Relaxed crystal structures

BiSb2S5 (R-3m), relaxed in r2SCAN+rVV10:
{"group": "R-3m", "cell": {"a": 3.856, "c": 49.706}, "sites": [["Bi", "3a", 0, 0, 0], ["Sb", "6c", 0, 0, 0.1299], ["S", "3b", 0, 0, 0.5], ["S", "6c", 0, 0, 0.2324], ["S", "6c", 0, 0, 0.301]]}

BiSb2S5 (C2/m), relaxed in r2SCAN+rVV10:
{"group": "C2/m", "cell": {"a": 10.789, "b": 3.856, "c": 19.602, "beta": 92.18}, "sites": [["Bi", "4i", 0.1312, 0, 0.1173], ["Sb", "4i", 0.9125, 0.5, 0.2421], ["Sb", "4i", 0.1666, 0, 0.3744], ["S", "4i", 0.0933, 0.5, 0.0136], ["S", "4i", 0.8998, 0, 0.138], ["S", "4i", 0.1375, 0.5, 0.226], ["S", "4i", 0.9429, 0, 0.3367], ["S", "4i", 0.1373, 0.5, 0.4527]]}

BiSb2S5 (C2/m), relaxed in r2SCAN+rVV10:
{"group": "C2/m", "cell": {"a": 14.473, "b": 3.88, "c": 14.775, "beta": 104.59}, "sites": [["Bi", "4i", 0.8549, 0.5, 0.5829], ["Sb", "4i", 0.2634, 0.5, 0.124], ["Sb", "4i", 0.4998, 0, 0.1233], ["S", "4i", 0.3513, 0.5, 0.0019], ["S", "4i", 0.3768, 0, 0.2142], ["S", "4i", 0.5877, 0.5, 0.2189], ["S", "4i", 0.7851, 0.5, 0.4073], ["S", "4i", -0.0068, 0, 0.5676]]}

BiSbS3 (Pnma), no spin, relaxed in r2SCAN+rVV10:
{"group": "Pnma", "cell": {"a": 11.317, "b": 3.932, "c": 11.137}, "sites": [["Bi", "4c", 0.5082, 0.25, 0.1695], ["Sb", "4c", 0.6519, 0.75, 0.4594], ["S", "4c", 0.6225, 0.75, 0.06], ["S", "4c", 0.7069, 0.25, 0.3097], ["S", "4c", 0.4499, 0.75, 0.3759]]}

BiSbS3 (Pnma), no spin, relaxed in r2SCAN+rVV10:
{"group": "Pnma", "cell": {"a": 11.502, "b": 3.901, "c": 11.135}, "sites": [["Sb", "4c", 0.534, 0.25, 0.1789], ["Bi", "4c", 0.6565, 0.75, 0.4741], ["S", "4c", 0.623, 0.75, 0.0597], ["S", "4c", 0.713, 0.25, 0.3073], ["S", "4c", 0.4529, 0.75, 0.3716]]}

BiSb2S5 (C2), relaxed in r2SCAN+rVV10:
{"group": "C2", "cell": {"a": 74.07, "b": 11.139, "c": 3.905, "beta": 90.97}, "sites": [["Bi", "4c", 0.1334, 0, 0.212], ["Bi", "4c", 0.1366, 0.3416, 0.7137], ["Bi", "4c", 0.2102, 0.8404, 0.2373], ["Bi", "4c", 0.2131, 0.5014, 0.7381], ["Sb", "4c", 0.036, 0.1269, 0.6874], ["Sb", "4c", 0.053, 0.8283, 0.1852], ["Sb", "4c", 0.0618, 0.4886, 0.6882], ["Sb", "4c", 0.0817, 0.1979, 0.18], ["Sb", "4c", 0.1114, 0.7134, 0.7064], ["Sb", "4c", 0.1581, 0.6307, 0.2199], ["Sb", "4c", 0.1883, 0.1303, 0.7302], ["Sb", "4c", 0.2349, 0.2115, 0.2452], ["S", "4c", 0.0122, 0.3744, 0.3206], ["S", "4c", 0.0122, 0.5415, 0.1912], ["S", "4c", 0.0265, 0.9803, 0.1783], ["S", "4c", 0.0374, 0.7275, 0.6802], ["S", "4c", 0.0516, 0.2891, 0.1801], ["S", "4c", 0.0665, 0.0447, 0.6873], ["S", "4c", 0.0759, 0.6054, 0.1911], ["S", "4c", 0.0898, 0.3589, 0.6926], ["S", "4c", 0.1031, 0.8622, 0.2028], ["S", "4c", 0.1161, 0.1121, 0.707], ["S", "4c", 0.1273, 0.5466, 0.2104], ["S", "4c", 0.1424, 0.7953, 0.7156], ["S", "4c", 0.1539, 0.2304, 0.2192], ["S", "4c", 0.1668, 0.4807, 0.7231], ["S", "4c", 0.1798, 0.98, 0.2275], ["S", "4c", 0.1927, 0.73, 0.7316], ["S", "4c", 0.204, 0.2953, 0.2353], ["S", "4c", 0.2192, 0.0464, 0.7401], ["S", "4c", 0.2306, 0.6119, 0.2438], ["S", "4c", 0.2434, 0.3617, 0.7479]]}

BiSb2S5 (Imm2), relaxed in r2SCAN+rVV10:
{"group": "Imm2", "cell": {"a": 3.898, "b": 73.932, "c": 11.193}, "sites": [["Bi", "4d", 0, 0.1333, 0], ["Bi", "4d", 0.5, 0.1365, 0.3409], ["Bi", "4d", 0, 0.2102, 0.8399], ["Bi", "4d", 0.5, 0.2131, 0.5008], ["Sb", "4d", 0.5, 0.0357, 0.1186], ["Sb", "4d", 0, 0.0538, 0.8268], ["Sb", "4d", 0.5, 0.0621, 0.488], ["Sb", "4d", 0, 0.0808, 0.1963], ["Sb", "4d", 0.5, 0.1115, 0.713], ["Sb", "4d", 0, 0.1581, 0.6298], ["Sb", "4d", 0.5, 0.1883, 0.1295], ["Sb", "4d", 0, 0.2349, 0.2111], ["S", "4d", 0.5, 0.0128, 0.3846], ["S", "4d", 0, 0.0127, 0.5553], ["S", "4d", 0, 0.0267, 0.9704], ["S", "4d", 0.5, 0.0384, 0.7243], ["S", "4d", 0, 0.0503, 0.2854], ["S", "4d", 0.5, 0.0666, 0.0406], ["S", "4d", 0, 0.0765, 0.6011], ["S", "4d", 0.5, 0.0895, 0.3551], ["S", "4d", 0, 0.1031, 0.8613], ["S", "4d", 0.5, 0.1159, 0.1117], ["S", "4d", 0, 0.1273, 0.5464], ["S", "4d", 0.5, 0.1425, 0.7946], ["S", "4d", 0, 0.1538, 0.2299], ["S", "4d", 0.5, 0.1667, 0.4799], ["S", "4d", 0, 0.1798, 0.9795], ["S", "4d", 0.5, 0.1927, 0.7294], ["S", "4d", 0, 0.204, 0.2945], ["S", "4d", 0.5, 0.2193, 0.0462], ["S", "4d", 0, 0.2306, 0.6113], ["S", "4d", 0.5, 0.2434, 0.361]]}

BiSb2S5 (P-1), relaxed in r2SCAN+rVV10:
{"group": "P-1", "cell": {"a": 44.674, "b": 3.927, "c": 11.272, "alpha": 90.77, "beta": 89.42, "gamma": 90.29}, "sites": [["Sb", "2i", 0.0358, 0.7767, 0.4531], ["S", "2i", 0.9814, 0.7392, 0.4033], ["S", "2i", 0.0436, 0.2274, 0.2718], ["S", "2i", 0.0005, 0.1997, 0.2064], ["S", "2i", -0.0013, 0.8427, 0.0761], ["Sb", "2i", 0.128, 0.2327, 0.3346], ["Sb", "2i", 0.1156, 0.7328, 0.6819], ["Sb", "2i", 0.1581, 0.7409, 0.0398], ["Sb", "2i", 0.0828, 0.2252, 0.9724], ["S", "2i", 0.1523, 0.7387, 0.4411], ["S", "2i", 0.0921, 0.2254, 0.5715], ["S", "2i", 0.1725, 0.2395, 0.1948], ["S", "2i", 0.0703, 0.7228, 0.8194], ["S", "2i", 0.1075, 0.7355, 0.1287], ["S", "2i", 0.1338, 0.2278, 0.8878], ["Bi", "2i", 0.2501, 0.235, 0.1805], ["Bi", "2i", 0.2451, 0.7365, 0.8398], ["Sb", "2i", 0.2858, 0.7395, 0.4678], ["Sb", "2i", 0.2093, 0.2311, 0.5542], ["S", "2i", 0.2785, 0.7318, 0.0698], ["S", "2i", 0.2165, 0.2393, 0.9511], ["S", "2i", 0.2998, 0.2346, 0.3184], ["S", "2i", 0.1955, 0.7367, 0.7022], ["S", "2i", 0.2347, 0.7323, 0.3878], ["S", "2i", 0.2605, 0.239, 0.6329], ["Bi", "2i", 0.3762, 0.2433, 0.3351], ["Bi", "2i", 0.3715, 0.7422, 0.6747], ["Sb", "2i", 0.412, 0.7434, 0.0442], ["Sb", "2i", 0.3356, 0.2422, 0.9655], ["S", "2i", 0.4047, 0.7498, 0.4434], ["S", "2i", 0.3429, 0.2358, 0.5664], ["S", "2i", 0.4259, 0.2498, 0.1925], ["S", "2i", 0.3216, 0.7357, 0.8173], ["S", "2i", 0.3609, 0.7448, 0.1286], ["S", "2i", 0.3867, 0.2407, 0.8812], ["Bi", "2i", 0.5023, 0.2497, 0.1696], ["Sb", "2i", 0.5382, 0.7534, 0.4575], ["S", "2i", 0.5309, 0.7465, 0.0591], ["S", "2i", 0.5521, 0.2488, 0.3082], ["S", "2i", 0.4871, 0.7464, 0.3773]]}

BiSb2S5 (C2/m), relaxed in r2SCAN+rVV10:
{"group": "C2/m", "cell": {"a": 10.928, "b": 3.839, "c": 20.166, "beta": 100.95}, "sites": [["Bi", "4i", 1.0158, 0, 0.1223], ["Sb", "4i", 0.8367, 0.5, 0.2469], ["Sb", "4i", 0.1279, 0, 0.3766], ["S", "4i", 0.9236, 0.5, 0.0245], ["S", "4i", 0.7934, 0, 0.1443], ["S", "4i", 0.0535, 0.5, 0.2287], ["S", "4i", 0.8963, 0, 0.3412], ["S", "4i", 0.1244, 0.5, 0.4547]]}

BiSb2S5 (Ama2), relaxed in r2SCAN+rVV10:
{"group": "Ama2", "cell": {"a": 3.895, "b": 74.743, "c": 11.138}, "sites": [["Bi", "4b", 0.25, 0.1343, 0], ["Bi", "4b", 0.75, 0.1375, 0.3415], ["Bi", "4b", 0.25, 0.2105, 0.8403], ["Bi", "4b", 0.75, 0.2134, 0.5015], ["Sb", "4b", 0.75, 0.0376, 0.1291], ["Sb", "4b", 0.25, 0.054, 0.8284], ["Sb", "4b", 0.75, 0.0633, 0.4887], ["Sb", "4b", 0.25, 0.0831, 0.1976], ["Sb", "4b", 0.75, 0.1124, 0.7136], ["Sb", "4b", 0.25, 0.1588, 0.6307], ["Sb", "4b", 0.75, 0.1888, 0.1302], ["Sb", "4b", 0.25, 0.235, 0.2115], ["S", "4b", 0.25, 0.0126, 0.3665], ["S", "4b", 0.25, 0.0129, 0.5361], ["S", "4b", 0.25, 0.0279, 0.9824], ["S", "4b", 0.75, 0.0385, 0.727], ["S", "4b", 0.25, 0.0533, 0.2893], ["S", "4b", 0.75, 0.0678, 0.0448], ["S", "4b", 0.25, 0.0771, 0.6065], ["S", "4b", 0.75, 0.091, 0.3593], ["S", "4b", 0.25, 0.1041, 0.8626], ["S", "4b", 0.75, 0.1171, 0.1125], ["S", "4b", 0.25, 0.1283, 0.5465], ["S", "4b", 0.75, 0.1431, 0.7955], ["S", "4b", 0.25, 0.1547, 0.2301], ["S", "4b", 0.75, 0.1674, 0.4805], ["S", "4b", 0.25, 0.1804, 0.9797], ["S", "4b", 0.75, 0.1931, 0.7296], ["S", "4b", 0.25, 0.2044, 0.2955], ["S", "4b", 0.75, 0.2194, 0.0463], ["S", "4b", 0.25, 0.2308, 0.6123], ["S", "4b", 0.75, 0.2435, 0.362]]}

BiSb2S5 (C2/m), relaxed in HSE06+D3:
{"group": "C2/m", "cell": {"a": 10.777, "b": 3.891, "c": 18.341, "beta": 104.5}, "sites": [["Bi", "4i", 0.0212, 0, 0.1341], ["Sb", "4i", 0.8429, 0.5, 0.2645], ["Sb", "4i", 0.1586, 0, 0.4023], ["S", "4i", 0.9259, 0.5, 0.0269], ["S", "4i", 0.7969, 0, 0.1519], ["S", "4i", 0.063, 0.5, 0.251], ["S", "4i", 0.91, 0, 0.3642], ["S", "4i", 0.127, 0.5, 0.48]]}

BiSb2S5 (P-1), relaxed in r2SCAN+rVV10:
{"group": "P-1", "cell": {"a": 6.886, "b": 7.62, "c": 9.007, "alpha": 72.42, "beta": 84.41, "gamma": 77.37}, "sites": [["Bi", "2i", 0.2203, 0.1134, 0.0551], ["Sb", "2i", 0.3194, 0.6876, 0.8072], ["Sb", "2i", 0.4429, 0.223, 0.6048], ["S", "2i", -0.0095, 0.5313, 0.8783], ["S", "2i", 0.1098, 0.0026, 0.7948], ["S", "2i", 0.258, 0.6732, 0.5466], ["S", "2i", 0.3831, 0.1154, 0.3243], ["S", "2i", 0.4286, 0.7622, 0.1441]]}
